Relaxed structures from a DFT study of the hcp Ru(0001) / B20 CoSi(001) junction

They can include metastable forms and reference structures, such as a clean host or a free molecule. Learned potentials proposed many of the starting structures, and made any amorphous part.

The stack (50 Co, 75 Ru and 50 Si atoms, net moment 5.4 μB), relaxed in r2SCAN under constraints:
175
Lattice="9.775 0 0 0.1875 9.7713 0 0 0 34" pbc="T T F"
Ru 8.265 0.437 6.5
Ru 1.109 1.088 6.5
Ru 3.729 1.74 6.5
Ru 6.348 2.391 6.5
Ru 8.967 3.042 6.5
Ru 1.811 3.694 6.5
Ru 4.43 4.345 6.5
Ru 7.049 4.997 6.5
Ru 9.669 5.648 6.5
Ru 2.513 6.299 6.5
Ru 5.132 6.951 6.5
Ru 7.751 7.602 6.5
Ru 0.595 8.254 6.5
Ru 3.214 8.905 6.5
Ru 5.834 9.557 6.5
Ru 2.617 0.649 8.628
Ru 5.236 1.3 8.628
Ru 7.855 1.952 8.628
Ru 0.699 2.603 8.628
Ru 3.318 3.255 8.628
Ru 5.938 3.906 8.628
Ru 8.557 4.558 8.628
Ru 1.401 5.209 8.628
Ru 4.02 5.86 8.628
Ru 6.639 6.512 8.628
Ru 9.258 7.163 8.628
Ru 2.103 7.815 8.628
Ru 4.722 8.466 8.628
Ru 7.341 9.118 8.628
Ru 9.96 9.769 8.628
Ru 8.275 0.45 10.74
Ru 7.04 4.995 10.748
Ru 2.497 6.302 10.748
Ru 7.748 7.602 10.748
Ru 3.218 8.911 10.745
Ru 1.114 1.094 10.758
Ru 3.736 1.76 10.766
Ru 6.349 2.389 10.769
Ru 8.976 3.036 10.762
Ru 1.822 3.692 10.772
Ru 4.421 4.333 10.767
Ru 9.664 5.644 10.753
Ru 5.128 6.952 10.751
Ru 0.591 8.261 10.753
Ru 5.833 9.57 10.759
Ru 3.993 5.878 12.842
Ru 6.612 6.498 12.848
Ru 2.086 7.845 12.841
Ru 7.371 9.144 12.849
Ru 2.669 0.657 12.873
Ru 5.219 1.331 12.921
Ru 7.869 1.939 12.903
Ru 0.723 2.624 12.917
Ru 5.947 3.892 12.921
Ru 8.53 4.545 12.854
Ru 1.382 5.198 12.921
Ru 9.277 7.178 12.852
Ru 4.731 8.465 12.862
Ru 9.95 9.742 12.887
Ru 3.309 3.248 12.976
Ru 1.158 1.005 14.882
Ru 4.451 4.457 14.921
Ru 9.581 5.664 14.889
Ru 2.475 6.346 14.916
Ru 7.695 7.628 14.859
Ru 3.239 8.883 14.924
Ru 8.287 0.451 15.029
Ru 6.405 2.35 15.045
Ru 8.994 3.079 14.969
Ru 7.07 5.044 15.003
Ru 5.158 6.96 14.971
Ru 5.878 9.521 14.966
Ru 3.735 1.734 15.219
Ru 1.817 3.717 15.199
Ru 0.616 8.282 15.35
Si 0.628 1.945 16.942
Co 2.159 0.094 17.005
Si 6.566 3.735 16.993
Co 0.552 5.922 17.046
Si 8.693 7.638 16.982
Co 6.302 7.829 17.007
Si 4.648 9.616 16.968
Co 8.084 2.025 17.065
Co 4.205 3.785 17.117
Si 2.816 5.559 17.051
Si 7.06 0.064 17.35
Si 9.132 4.035 17.433
Si 5.277 5.855 17.381
Si 3.118 1.992 17.728
Si 1.443 7.926 17.682
Co 5.576 1.753 17.849
Co 7.646 5.728 17.803
Co 3.798 7.609 17.789
Co 9.649 9.682 17.808
Co 1.693 3.766 17.96
Co 3.757 0.293 19.137
Co 9.623 2.304 19.122
Co 5.785 4.239 19.117
Co 1.958 6.194 19.15
Si 9.408 6.333 19.145
Co 7.833 8.147 19.059
Si 5.522 8.292 19.135
Si 1.429 0.493 19.173
Si 7.318 2.45 19.169
Si 3.493 4.386 19.233
Si 8.626 0.248 19.938
Si 6.8 6.12 19.931
Co 6.246 0.443 20.041
Si 4.776 2.202 19.963
Si 0.877 4.153 20.017
Si 2.973 8.069 19.965
Co 0.546 8.273 20.014
Co 2.369 2.398 20.064
Co 8.28 4.37 20.054
Co 4.425 6.324 20.067
Co 2.199 0.058 21.31
Co 8.104 2.019 21.298
Co 4.235 3.963 21.344
Co 0.362 5.944 21.308
Co 6.274 7.878 21.298
Si 0.611 1.832 21.375
Si 6.516 3.801 21.366
Si 2.662 5.75 21.393
Si 8.552 7.709 21.35
Si 4.684 9.65 21.373
Si 7.065 0.127 22.178
Co 5.573 1.867 22.234
Si 3.196 2.079 22.188
Co 1.687 3.817 22.246
Si 9.093 4.045 22.188
Co 7.605 5.784 22.227
Si 5.234 6.001 22.191
Co 3.732 7.735 22.243
Si 1.354 7.954 22.185
Co 9.62 9.685 22.228
Co 3.742 0.313 23.526
Co 9.645 2.267 23.526
Co 5.772 4.221 23.526
Co 1.9 6.175 23.526
Co 7.802 8.13 23.526
Si 1.446 0.495 23.573
Si 7.349 2.45 23.573
Si 3.476 4.404 23.573
Si 9.379 6.358 23.573
Si 5.506 8.312 23.573
Si 8.648 0.251 24.393
Co 6.274 0.473 24.443
Si 4.775 2.205 24.393
Co 2.401 2.427 24.443
Si 0.903 4.159 24.393
Co 8.304 4.381 24.443
Si 6.805 6.113 24.393
Co 4.431 6.335 24.443
Si 2.933 8.068 24.393
Co 0.559 8.29 24.443
Co 2.194 0.069 25.722
Co 8.096 2.023 25.722
Co 4.224 3.977 25.722
Co 0.351 5.932 25.722
Co 6.254 7.886 25.722
Si 0.618 1.84 25.768
Si 6.52 3.794 25.768
Si 2.648 5.749 25.768
Si 8.55 7.703 25.768
Si 4.678 9.657 25.768
Si 7.063 0.131 26.588
Co 5.565 1.863 26.639
Si 3.191 2.085 26.588
Co 1.692 3.817 26.639
Si 9.093 4.039 26.588
Co 7.595 5.772 26.639
Si 5.221 5.994 26.588
Co 3.722 7.726 26.639
Si 1.348 7.948 26.588
Co 9.625 9.68 26.639

One of the parted halves (75 Ru atoms), relaxed in r2SCAN with the first 30 atoms held:
75
Lattice="9.775 0 0 0.1875 9.7713 0 0 0 34" pbc="T T F"
Ru 8.265 0.437 6.5
Ru 1.109 1.088 6.5
Ru 3.729 1.74 6.5
Ru 6.348 2.391 6.5
Ru 8.967 3.042 6.5
Ru 1.811 3.694 6.5
Ru 4.43 4.345 6.5
Ru 7.049 4.997 6.5
Ru 9.669 5.648 6.5
Ru 2.513 6.299 6.5
Ru 5.132 6.951 6.5
Ru 7.751 7.602 6.5
Ru 0.595 8.254 6.5
Ru 3.214 8.905 6.5
Ru 5.834 9.557 6.5
Ru 2.617 0.649 8.628
Ru 5.236 1.3 8.628
Ru 7.855 1.952 8.628
Ru 0.699 2.603 8.628
Ru 3.318 3.255 8.628
Ru 5.938 3.906 8.628
Ru 8.557 4.558 8.628
Ru 1.401 5.209 8.628
Ru 4.02 5.86 8.628
Ru 6.639 6.512 8.628
Ru 9.258 7.163 8.628
Ru 2.103 7.815 8.628
Ru 4.722 8.466 8.628
Ru 7.341 9.118 8.628
Ru 9.96 9.769 8.628
Ru 8.263 0.439 10.758
Ru 1.107 1.09 10.758
Ru 3.727 1.742 10.758
Ru 6.346 2.393 10.758
Ru 8.965 3.045 10.757
Ru 1.809 3.696 10.758
Ru 4.428 4.347 10.758
Ru 7.047 4.998 10.758
Ru 9.667 5.65 10.758
Ru 2.511 6.301 10.758
Ru 5.13 6.953 10.758
Ru 7.749 7.604 10.758
Ru 0.593 8.256 10.758
Ru 3.213 8.907 10.757
Ru 5.831 9.559 10.758
Ru 2.617 0.65 12.904
Ru 5.236 1.301 12.903
Ru 7.855 1.953 12.904
Ru 0.699 2.604 12.903
Ru 3.318 3.255 12.903
Ru 5.937 3.907 12.904
Ru 8.557 4.558 12.903
Ru 1.401 5.21 12.904
Ru 4.02 5.861 12.902
Ru 6.639 6.513 12.904
Ru 9.258 7.164 12.903
Ru 2.103 7.815 12.904
Ru 4.722 8.467 12.903
Ru 7.341 9.118 12.904
Ru 9.96 9.769 12.903
Ru 8.266 0.442 14.951
Ru 1.11 1.092 14.951
Ru 3.73 1.745 14.951
Ru 6.348 2.394 14.951
Ru 8.969 3.048 14.951
Ru 1.812 3.697 14.951
Ru 4.431 4.351 14.951
Ru 7.051 5.001 14.951
Ru 9.67 5.653 14.951
Ru 2.514 6.303 14.95
Ru 5.133 6.955 14.951
Ru 7.752 7.607 14.951
Ru 0.597 8.257 14.951
Ru 3.215 8.911 14.951
Ru 5.835 9.56 14.951

One of the parted halves (50 Co and 50 Si atoms), relaxed in r2SCAN with the first 40 atoms held:
100
Lattice="9.775 0 0 0.1875 9.7713 0 0 0 34" pbc="T T F"
Co 3.742 0.313 23.526
Co 9.645 2.267 23.526
Co 5.772 4.221 23.526
Co 1.9 6.175 23.526
Co 7.802 8.13 23.526
Si 1.446 0.495 23.573
Si 7.349 2.45 23.573
Si 3.476 4.404 23.573
Si 9.379 6.358 23.573
Si 5.506 8.312 23.573
Si 8.648 0.251 24.393
Co 6.274 0.473 24.443
Si 4.775 2.205 24.393
Co 2.401 2.427 24.443
Si 0.903 4.159 24.393
Co 8.304 4.381 24.443
Si 6.805 6.113 24.393
Co 4.431 6.335 24.443
Si 2.933 8.068 24.393
Co 0.559 8.29 24.443
Co 2.194 0.069 25.722
Co 8.096 2.023 25.722
Co 4.224 3.977 25.722
Co 0.351 5.932 25.722
Co 6.254 7.886 25.722
Si 0.618 1.84 25.768
Si 6.52 3.794 25.768
Si 2.648 5.749 25.768
Si 8.55 7.703 25.768
Si 4.678 9.657 25.768
Si 7.063 0.131 26.588
Co 5.565 1.863 26.639
Si 3.191 2.085 26.588
Co 1.692 3.817 26.639
Si 9.093 4.039 26.588
Co 7.595 5.772 26.639
Si 5.221 5.994 26.588
Co 3.722 7.726 26.639
Si 1.348 7.948 26.588
Co 9.625 9.68 26.639
Si 0.675 1.774 17.038
Si 6.578 3.729 17.038
Si 2.705 5.683 17.038
Si 8.607 7.638 17.038
Si 4.735 9.592 17.038
Co 2.231 0.074 17.083
Co 8.134 2.028 17.083
Co 4.261 3.983 17.083
Co 0.388 5.937 17.083
Co 6.291 7.891 17.083
Si 7.075 0.099 17.633
Si 3.202 2.053 17.633
Si 9.104 4.008 17.634
Si 5.232 5.962 17.633
Si 1.359 7.916 17.634
Co 5.558 1.817 17.876
Co 1.685 3.772 17.877
Co 7.589 5.726 17.877
Co 3.716 7.681 17.877
Co 9.618 9.634 17.877
Co 3.756 0.315 19.163
Si 1.447 0.488 19.175
Co 9.658 2.269 19.164
Si 7.35 2.442 19.175
Co 5.785 4.223 19.163
Si 3.477 4.397 19.175
Co 1.913 6.177 19.163
Si 9.38 6.351 19.175
Co 7.816 8.132 19.164
Si 5.507 8.305 19.175
Si 8.639 0.254 19.983
Co 6.264 0.461 20.048
Si 4.766 2.209 19.983
Co 2.391 2.415 20.049
Si 0.894 4.163 19.983
Co 8.293 4.369 20.048
Si 6.796 6.117 19.983
Co 4.421 6.323 20.048
Si 2.924 8.071 19.982
Co 0.549 8.277 20.049
Co 2.191 0.07 21.338
Co 8.093 2.024 21.337
Co 4.22 3.979 21.337
Co 0.348 5.933 21.338
Co 6.25 7.887 21.337
Si 0.615 1.838 21.378
Si 6.518 3.792 21.377
Si 2.646 5.747 21.378
Si 8.548 7.701 21.378
Si 4.675 9.655 21.377
Si 7.059 0.133 22.19
Co 5.56 1.865 22.241
Si 3.186 2.087 22.191
Co 1.687 3.819 22.241
Si 9.089 4.041 22.19
Co 7.589 5.773 22.241
Si 5.216 5.995 22.19
Co 3.717 7.727 22.241
Si 1.344 7.95 22.191
Co 9.62 9.682 22.241

One of the parted halves (50 Co and 50 Si atoms, net moment 3.5 μB), relaxed in r2SCAN with the first 40 atoms held:
100
Lattice="9.775 0 0 0.1875 9.7713 0 0 0 34" pbc="T T F"
Co 3.742 0.313 23.526
Co 9.645 2.267 23.526
Co 5.772 4.221 23.526
Co 1.9 6.175 23.526
Co 7.802 8.13 23.526
Si 1.446 0.495 23.573
Si 7.349 2.45 23.573
Si 3.476 4.404 23.573
Si 9.379 6.358 23.573
Si 5.506 8.312 23.573
Si 8.648 0.251 24.393
Co 6.274 0.473 24.443
Si 4.775 2.205 24.393
Co 2.401 2.427 24.443
Si 0.903 4.159 24.393
Co 8.304 4.381 24.443
Si 6.805 6.113 24.393
Co 4.431 6.335 24.443
Si 2.933 8.068 24.393
Co 0.559 8.29 24.443
Co 2.194 0.069 25.722
Co 8.096 2.023 25.722
Co 4.224 3.977 25.722
Co 0.351 5.932 25.722
Co 6.254 7.886 25.722
Si 0.618 1.84 25.768
Si 6.52 3.794 25.768
Si 2.648 5.749 25.768
Si 8.55 7.703 25.768
Si 4.678 9.657 25.768
Si 7.063 0.131 26.588
Co 5.565 1.863 26.639
Si 3.191 2.085 26.588
Co 1.692 3.817 26.639
Si 9.093 4.039 26.588
Co 7.595 5.772 26.639
Si 5.221 5.994 26.588
Co 3.722 7.726 26.639
Si 1.348 7.948 26.588
Co 9.625 9.68 26.639
Co 2.234 0.057 17.019
Si 0.655 1.779 16.98
Co 8.132 2.012 17.005
Si 6.557 3.735 16.968
Co 4.259 3.965 17.017
Si 2.694 5.691 16.981
Co 0.393 5.913 17.005
Si 8.604 7.647 16.982
Co 6.297 7.87 17.022
Si 4.722 9.601 16.981
Si 7.078 0.073 17.579
Si 3.201 2.03 17.589
Si 9.101 3.984 17.566
Si 5.234 5.937 17.57
Si 1.36 7.89 17.573
Co 5.58 1.816 17.862
Co 1.703 3.775 17.873
Co 7.613 5.728 17.875
Co 3.739 7.684 17.861
Co 9.641 9.637 17.875
Co 3.753 0.319 19.142
Si 7.35 2.45 19.145
Co 5.79 4.235 19.139
Co 1.902 6.189 19.149
Si 9.383 6.357 19.148
Co 7.817 8.14 19.142
Si 1.445 0.497 19.158
Co 9.652 2.3 19.153
Si 3.482 4.409 19.156
Si 5.508 8.309 19.156
Si 8.639 0.26 19.963
Co 6.255 0.461 20.036
Si 4.77 2.216 19.962
Co 2.393 2.413 20.027
Si 0.907 4.165 19.975
Si 6.795 6.128 19.964
Co 4.421 6.324 20.043
Si 2.932 8.074 19.963
Co 0.537 8.272 20.048
Co 8.279 4.37 20.052
Co 2.197 0.067 21.321
Co 8.106 2.027 21.309
Co 4.227 3.976 21.326
Co 0.352 5.93 21.313
Co 6.256 7.889 21.326
Si 0.627 1.842 21.366
Si 6.515 3.791 21.369
Si 2.654 5.746 21.372
Si 8.547 7.704 21.375
Si 4.679 9.656 21.372
Si 7.066 0.133 22.179
Co 5.572 1.87 22.234
Si 3.195 2.084 22.175
Co 1.695 3.82 22.239
Si 9.101 4.039 22.183
Co 7.603 5.772 22.23
Si 5.227 5.995 22.177
Co 3.727 7.729 22.236
Si 1.354 7.953 22.184
Co 9.628 9.691 22.233
